Relaxed crystal structures

TmMn6Ge6 (P6/mmm), relaxed in r2SCAN:
{"group": "P6/mmm", "cell": {"a": 5.161, "c": 8.119}, "sites": [["Tm", "1a", 0, 0, 0], ["Mn", "6i", 0.5, 0, 0.2509], ["Ge", "2c", "1/3", "2/3", 0], ["Ge", "2d", "1/3", "2/3", 0.5], ["Ge", "2e", 0, 0, 0.3433]]}

TmMn6Ga6 (Amm2), relaxed in r2SCAN:
{"group": "Amm2", "cell": {"a": 8.481, "b": 9.193, "c": 5.244}, "sites": [["Tm", "2a", 0, 0, 0], ["Mn", "4c", 0.2447, 0, 0.4858], ["Mn", "8f", 0.2513, 0.2476, 0.7232], ["Ga", "4c", 0.3473, 0, 0.0015], ["Ga", "4d", 0, 0.17, 0.4699], ["Ga", "4e", 0.5, 0.1574, 0.466]]}

LiMn6Sn6 (P6/mmm), relaxed in r2SCAN:
{"group": "P6/mmm", "cell": {"a": 5.567, "c": 9.275}, "sites": [["Li", "1a", 0, 0, 0], ["Mn", "6i", 0.5, 0, 0.2483], ["Sn", "2c", "1/3", "2/3", 0], ["Sn", "2d", "1/3", "2/3", 0.5], ["Sn", "2e", 0, 0, 0.3294]]}

LiMn6In2Sn4 (Amm2), relaxed in r2SCAN:
{"group": "Amm2", "cell": {"a": 9.282, "b": 9.617, "c": 5.554}, "sites": [["Li", "2a", 0, 0, 0], ["Mn", "4c", 0.2473, 0, 0.4789], ["Mn", "8f", 0.2478, 0.2488, 0.723], ["In", "4e", 0.5, 0.1627, 0.4633], ["Sn", "4c", 0.3283, 0, 0.9943], ["Sn", "4d", 0, 0.1653, 0.48]]}

ScMn6Ga4Sn2 (P6/mmm), relaxed in r2SCAN:
{"group": "P6/mmm", "cell": {"a": 5.348, "c": 8.632}, "sites": [["Sc", "1a", 0, 0, 0], ["Mn", "6i", 0.5, 0, 0.243], ["Ga", "2c", "1/3", "2/3", 0], ["Ga", "2d", "1/3", "2/3", 0.5], ["Sn", "2e", 0, 0, 0.3379]]}

ZrMn6Ga6 (Amm2), relaxed in r2SCAN:
{"group": "Amm2", "cell": {"a": 8.434, "b": 9.067, "c": 5.191}, "sites": [["Zr", "2a", 0, 0, 0], ["Mn", "4c", 0.2429, 0, 0.4754], ["Mn", "8f", 0.2494, 0.2477, 0.7136], ["Ga", "4c", 0.3432, 0, 0.9887], ["Ga", "4d", 0, 0.172, 0.4671], ["Ga", "4e", 0.5, 0.157, 0.4551]]}

YMn6Ga2Al4 (Amm2), relaxed in r2SCAN:
{"group": "Amm2", "cell": {"a": 8.668, "b": 9.125, "c": 5.184}, "sites": [["Y", "2a", 0, 0, 0], ["Mn", "4c", 0.2446, 0, 0.4947], ["Mn", "8f", 0.2481, 0.2472, 0.7282], ["Ga", "4d", 0, 0.1683, 0.4755], ["Al", "4c", 0.3474, 0, 0.0112], ["Al", "4e", 0.5, 0.1589, 0.4624]]}

MgMn6Ga4Sn2 (P6/mmm), relaxed in r2SCAN:
{"group": "P6/mmm", "cell": {"a": 5.374, "c": 8.626}, "sites": [["Mg", "1a", 0, 0, 0], ["Mn", "6i", 0.5, 0, 0.2449], ["Ga", "2c", "1/3", "2/3", 0], ["Ga", "2d", "1/3", "2/3", 0.5], ["Sn", "2e", 0, 0, 0.3348]]}

MgMn6In2Ga2Sn2 (P6/mmm), relaxed in r2SCAN:
{"group": "P6/mmm", "cell": {"a": 5.456, "c": 8.985}, "sites": [["Mg", "1a", 0, 0, 0], ["Mn", "6i", 0.5, 0, 0.2312], ["Ga", "2c", "1/3", "2/3", 0], ["In", "2d", "1/3", "2/3", 0.5], ["Sn", "2e", 0, 0, 0.3301]]}

LiMn6In2Ga2Sn2 (Amm2), relaxed in r2SCAN:
{"group": "Amm2", "cell": {"a": 8.95, "b": 9.486, "c": 5.415}, "sites": [["Li", "2a", 0, 0, 0], ["Mn", "4c", 0.2324, 0, 0.4993], ["Mn", "8f", 0.2315, 0.2472, 0.2613], ["In", "4e", 0.5, 0.163, 0.5169], ["Ga", "4d", 0, 0.1617, 0.5143], ["Sn", "4c", 0.3241, 0, 0.9869]]}

MgMn6Zn2Sn4 (Amm2), relaxed in r2SCAN:
{"group": "Amm2", "cell": {"a": 8.947, "b": 5.55, "c": 9.512}, "sites": [["Mg", "2a", 0, 0, 0], ["Mn", "4c", 0.2372, 0, 0.4816], ["Mn", "8f", 0.2325, 0.2483, 0.7355], ["Zn", "2a", 0, 0, 0.3242], ["Zn", "2a", 0, 0, 0.6472], ["Sn", "2b", 0.5, 0, 0.3092], ["Sn", "2b", 0.5, 0, 0.6482], ["Sn", "4c", 0.3277, 0, 0.9859]]}

MgMn6In2Ga2Sn2 (P6/mmm), relaxed in r2SCAN:
{"group": "P6/mmm", "cell": {"a": 5.534, "c": 8.96}, "sites": [["Mg", "1a", 0, 0, 0], ["Mn", "6i", 0.5, 0, 0.2636], ["In", "2c", "1/3", "2/3", 0], ["Ga", "2d", "1/3", "2/3", 0.5], ["Sn", "2e", 0, 0, 0.3358]]}

MgMn6In4Ge2 (Amm2), relaxed in r2SCAN:
{"group": "Amm2", "cell": {"a": 8.848, "b": 9.463, "c": 5.539}, "sites": [["Mg", "2a", 0, 0, 0], ["Mn", "4c", 0.2274, 0, 0.4436], ["Mn", "8f", 0.2302, 0.2487, 0.6863], ["In", "4c", 0.3312, 0, 0.952], ["In", "4e", 0.5, 0.1639, 0.426], ["Ge", "4d", 0, 0.1723, 0.4445]]}
